Relaxed structures: amorphous Hf93Y7 oxide

A learned potential made each cell by melting and quenching, and DFT then relaxed it at 0 K.

A cell of the glass, with its volume free (Hf31O65Y2), relaxed in r2SCAN+rVV10:
98
Lattice="10.5201 0 0 0 10.5201 0 0 0 10.5201" pbc="T T T"
Hf 5.425 5.567 0.318
O 2.866 1.585 0.625
Hf 9.052 5.388 0.648
O 1.973 9.683 0.563
O 0.344 1.202 0.692
Hf 7.692 8.214 0.692
Hf 1.99 5.402 0.848
Hf 9.087 2.145 0.869
Hf 0.58 8.208 0.853
Hf 3.833 8.468 0.94
O 7.17 6.262 1.042
O 5.493 1.19 1.202
O 5.79 9.154 1.261
Hf 4.115 2.719 1.696
O 8.189 3.845 1.676
O 4.084 6.528 1.675
O 9.364 7.218 1.726
O 5.533 4.252 1.993
O 0.158 4.866 1.97
O 1.504 6.99 2.148
Hf 1.786 0.494 2.22
O 8.03 9.519 2.243
O 2.771 4.249 2.325
O 0.372 9.496 2.518
O 8.08 1.474 2.563
Hf 6.368 0.092 2.787
O 3.296 9.508 2.756
O 3.059 1.844 3.18
O 0.288 1.453 3.298
Hf 7.067 3.382 3.302
Hf 10.415 6.501 3.449
O 5.602 1.939 3.484
Hf 9.392 10.429 3.519
Hf 4.524 5.629 3.603
O 6.104 6.789 3.697
Y 1.371 3.339 3.923
O 8.608 5.702 4.055
O 9.29 8.405 4.307
O 5.624 9.401 4.257
O 5.646 4.187 4.536
O 7.642 0.273 4.703
O 8.471 3.185 4.738
O 1.197 7.378 4.742
O 3.159 4.553 4.825
Hf 3.612 9.112 4.755
O 0.419 5.037 4.927
O 3.71 7.088 4.878
Hf 7.542 7.253 4.916
Hf 4.397 2.522 5.201
O 1.855 9.81 5.477
O 10.052 0.164 5.635
O 4.272 0.467 5.618
O 2.383 2.2 5.552
Hf 2.2 5.977 5.947
Hf 0.11 8.636 5.91
Hf 9.024 4.812 5.98
Hf 8.573 1.664 6.089
O 6.289 1.962 6.127
Hf 6.116 10.25 6.131
O 9.461 6.917 6.309
O 10.465 2.565 6.434
O 7.201 5.729 6.352
O 7.04 8.443 6.457
Hf 1.372 0.981 6.618
O 4.445 3.489 7.048
O 4.536 8.813 7.003
O 1.68 4.505 7.247
O 7.675 0.393 7.441
O 8.258 3.229 7.408
O 1.402 7.474 7.367
O 3.624 6.18 7.71
Hf 6.283 3.18 7.841
O 9.854 5.076 7.838
O 9.801 8.937 7.774
Y 6.29 7.027 7.987
O 1.971 9.994 8.123
O 2.152 2.2 8.313
Hf 0.199 3.378 8.409
Hf 9.98 6.97 8.38
Hf 3.152 8.222 8.356
Hf 3.214 4.25 8.452
O 10.388 1.152 8.628
O 5.498 1.798 8.948
Hf 8.867 10.283 8.918
O 6.025 4.845 9.005
O 8.242 6.809 9.401
O 7.076 9.212 9.449
Hf 1.742 0.748 9.689
O 4.075 9.706 9.731
O 1.498 4.234 9.767
O 5.013 7.301 9.854
Hf 5.794 0.206 10.027
O 9.441 3.636 10.048
O 0.198 6.41 10.241
O 2.438 7.417 10.24
O 7.911 1.05 10.272
O 9.515 9.045 10.414
O 3.826 4.3 10.491
